Relaxed structures: Pa-3 SrN2O6(100) on Pm-3m SrTiO3(100)

1 cell of SrN2O6(100) on 4 of SrTiO3(100), with [001] along [010]; the film is strained by +1.6% and +1.6% in the plane and +1.1% along its normal. The learned potential PET-MAD placed the film on the substrate, for up to three pairs of terminations. DFT then relaxed up to 6 Å on each side of the interface, with the rest of the substrate held and the rest of the film rigid, and the same atoms of each slab alone.

The interface (20 N, 120 O, 30 Sr and 20 Ti atoms), relaxed in r2SCAN+rVV10:
190
Lattice="7.804 0 0 0 7.804 0 0 0 53.76" pbc="T T F"
O 1.989 0.035 7.291
O 5.891 0.035 7.291
O 0.046 1.979 7.297
O 3.948 1.979 7.297
O 1.989 3.937 7.291
O 5.891 3.937 7.291
O 0.046 5.881 7.297
O 3.948 5.881 7.297
Ti 1.89 1.905 7.385
Ti 5.792 1.905 7.385
Ti 1.89 5.806 7.385
Ti 5.792 5.806 7.385
Sr 3.867 3.886 9.125
Sr 7.769 3.886 9.125
Sr 3.867 7.787 9.125
Sr 7.769 7.787 9.125
O 1.97 1.957 9.225
O 5.872 1.957 9.225
O 1.97 5.859 9.225
O 5.872 5.859 9.225
O 1.979 0.001 11.176
O 5.881 0.001 11.176
Ti 1.908 1.948 11.193
Ti 5.81 1.948 11.193
O 0.022 1.952 11.175
O 3.924 1.952 11.175
O 1.979 3.902 11.176
O 5.881 3.902 11.176
Ti 1.908 5.85 11.193
Ti 5.81 5.85 11.193
O 0.022 5.854 11.175
O 3.924 5.854 11.175
Sr 0 0 13.115
Sr 3.902 0 13.115
O 1.951 1.951 13.115
O 5.853 1.951 13.115
Sr 0 3.902 13.115
Sr 3.902 3.902 13.115
O 1.951 5.853 13.115
O 5.853 5.853 13.115
O 1.951 0 15.066
O 5.853 0 15.066
O 0 1.951 15.066
Ti 1.951 1.951 15.066
O 3.902 1.951 15.066
Ti 5.853 1.951 15.066
O 1.951 3.902 15.066
O 5.853 3.902 15.066
O 0 5.853 15.066
Ti 1.951 5.853 15.066
O 3.902 5.853 15.066
Ti 5.853 5.853 15.066
Sr 0 0 17.017
Sr 3.902 0 17.017
O 1.951 1.951 17.017
O 5.853 1.951 17.017
Sr 0 3.902 17.017
Sr 3.902 3.902 17.017
O 1.951 5.853 17.017
O 5.853 5.853 17.017
O 1.951 0 18.968
O 5.853 0 18.968
O 0 1.951 18.968
Ti 1.951 1.951 18.968
O 3.902 1.951 18.968
Ti 5.853 1.951 18.968
O 1.951 3.902 18.968
O 5.853 3.902 18.968
O 0 5.853 18.968
Ti 1.951 5.853 18.968
O 3.902 5.853 18.968
Ti 5.853 5.853 18.968
Sr 0 0.005 20.872
Sr 3.903 0.005 20.879
O 5.855 1.94 20.906
O 1.953 1.961 20.905
Sr 0.001 3.897 20.879
Sr 3.901 3.897 20.872
O 1.942 5.85 20.893
O 5.844 5.857 20.893
O 1.932 0.008 22.846
O 5.833 3.893 22.845
O 7.793 5.84 22.843
O 3.891 5.866 22.841
O 5.862 0 22.881
Ti 1.954 1.95 22.931
O 3.903 1.939 22.881
O 0.001 1.964 22.88
Ti 5.857 1.952 22.931
O 1.961 3.902 22.878
Ti 1.952 5.856 22.901
Ti 5.853 5.85 22.901
Sr 0.004 3.919 24.643
Sr 3.915 3.937 24.597
Sr 0.012 7.768 24.597
Sr 3.906 7.787 24.645
O 1.958 1.938 24.84
O 5.862 1.965 24.842
O 5.817 5.81 24.78
O 1.918 5.893 24.779
O 3.761 5.497 27.072
O 7.689 6.244 27.05
O 0.972 4.365 27.274
O 4.877 7.358 27.272
N 0.701 5.521 27.656
N 4.608 6.204 27.657
O 5.188 5.748 28.688
O 1.252 5.964 28.708
O 5.234 2.24 28.943
Sr 6.896 0.012 28.992
O 1.379 1.677 28.973
Sr 2.977 3.91 29.014
N 1.814 1.187 30.049
N 5.703 2.735 29.999
O 6.745 2.256 30.508
O 5.129 3.697 30.547
O 1.227 0.226 30.588
O 2.843 1.675 30.581
O 6.757 6.102 31.015
O 5.154 7.572 31.032
O 1.241 4.124 31.084
O 2.845 5.59 31.057
N 5.706 6.557 31.533
N 1.787 5.149 31.57
O 5.214 6.011 32.542
O 1.28 5.715 32.559
Sr 6.91 3.887 32.715
Sr 3.021 7.784 32.718
O 0.605 1.752 32.834
O 4.747 2.261 32.852
N 0.314 1.127 33.894
N 4.207 2.653 33.914
O 1.101 0.289 34.384
O 4.604 3.72 34.418
O 7.02 1.381 34.454
O 3.303 1.998 34.454
O 1.097 4.204 34.934
O 7.038 5.271 34.856
O 3.32 5.907 34.86
O 4.632 7.625 34.877
N 0.325 5.039 35.421
N 4.227 6.563 35.395
O 0.618 5.666 36.473
O 4.741 6.161 36.462
Sr 3.019 3.886 36.597
Sr 6.916 7.795 36.597
O 1.288 1.593 36.73
O 5.412 2.128 36.719
N 1.827 1.192 37.786
N 5.731 2.742 37.772
O 1.43 0.135 38.317
O 2.726 1.863 38.319
O 6.827 2.498 38.339
O 4.94 3.575 38.26
O 1.399 4.073 38.742
O 2.709 5.782 38.741
O 6.811 6.398 38.733
O 4.937 7.487 38.813
N 1.807 5.117 39.281
N 5.719 6.647 39.305
O 1.269 5.513 40.34
O 5.428 6.028 40.367
Sr 6.91 3.887 40.482
Sr 3.021 7.784 40.485
O 0.605 1.752 40.601
O 4.747 2.261 40.62
N 0.203 1.19 41.636
N 4.207 2.734 41.639
O 0.791 0.183 42.075
O 3.15 2.226 42.083
O 7.004 1.647 42.223
O 4.721 3.72 42.215
O 3.115 6.103 42.633
O 0.797 4.079 42.699
O 7.041 5.572 42.721
O 4.736 7.535 42.653
N 4.128 6.588 43.197
N 0.24 5.052 43.254
Sr 6.884 0.037 44.272
Sr 2.931 3.758 44.263
O 0.692 5.516 44.324
O 4.529 6.117 44.283
O 1.08 1.824 44.476
O 4.835 1.862 44.517
N 5.374 2.419 45.529
N 1.474 1.42 45.623
O 4.962 3.527 45.896
O 1.024 0.354 46.064
O 6.311 1.835 46.094
O 2.283 2.119 46.245

The strained slab of Pa-3 SrN2O6(100) alone (20 N, 60 O and 10 Sr atoms), relaxed in r2SCAN+rVV10:
90
Lattice="7.804 0 0 0 7.804 0 0 0 33.6" pbc="T T F"
O 3.541 5.768 7.269
O 7.46 5.94 7.276
O 0.996 4.237 7.497
O 4.897 7.459 7.467
N 0.562 5.339 7.87
N 4.456 6.367 7.856
O 4.951 5.845 8.913
O 1.06 5.875 8.92
O 1.409 1.681 9.132
O 5.253 2.23 9.098
Sr 6.909 7.726 9.132
Sr 3.008 3.989 9.151
N 1.84 1.203 10.205
N 5.725 2.714 10.153
O 1.266 0.226 10.736
O 6.75 2.211 10.676
O 5.177 3.696 10.702
O 2.849 1.703 10.761
O 6.75 6.109 11.21
O 5.172 7.596 11.246
O 1.247 4.106 11.29
O 2.831 5.585 11.25
N 5.711 6.573 11.733
N 1.774 5.142 11.761
O 1.257 5.726 12.736
O 5.217 6.02 12.736
Sr 6.896 3.886 12.865
Sr 3.006 7.784 12.869
O 0.591 1.751 12.985
O 4.732 2.261 13.003
N 0.299 1.127 14.045
N 4.192 2.653 14.065
O 1.087 0.289 14.535
O 7.005 1.381 14.605
O 3.288 1.998 14.605
O 4.589 3.72 14.569
O 7.024 5.271 15.007
O 3.306 5.906 15.011
O 4.617 7.624 15.028
O 1.082 4.204 15.085
N 4.213 6.563 15.545
N 0.311 5.038 15.572
O 0.604 5.666 16.624
O 4.726 6.161 16.613
Sr 3.004 3.886 16.748
Sr 6.902 7.794 16.748
O 1.274 1.593 16.881
O 5.397 2.127 16.87
N 1.813 1.192 17.936
N 5.716 2.742 17.923
O 4.926 3.575 18.411
O 1.415 0.135 18.468
O 2.711 1.863 18.469
O 6.812 2.498 18.49
O 1.385 4.073 18.893
O 2.695 5.782 18.892
O 6.796 6.398 18.884
O 4.923 7.486 18.964
N 1.793 5.117 19.432
N 5.705 6.647 19.456
O 1.254 5.513 20.491
O 5.413 6.028 20.518
Sr 6.896 3.886 20.633
Sr 3.006 7.784 20.636
O 0.591 1.751 20.752
O 4.732 2.261 20.77
N 0.189 1.19 21.787
N 4.192 2.734 21.79
O 0.776 0.183 22.226
O 3.135 2.225 22.233
O 6.99 1.647 22.374
O 4.707 3.72 22.366
O 0.782 4.078 22.85
O 3.101 6.102 22.784
O 4.721 7.535 22.804
O 7.027 5.571 22.872
N 4.113 6.587 23.347
N 0.226 5.052 23.404
Sr 6.87 0.037 24.423
Sr 2.916 3.758 24.414
O 4.514 6.116 24.434
O 0.677 5.516 24.475
O 1.065 1.823 24.627
O 4.82 1.862 24.667
N 5.36 2.419 25.68
N 1.46 1.419 25.774
O 4.948 3.527 26.047
O 1.01 0.354 26.215
O 6.296 1.834 26.245
O 2.268 2.119 26.396
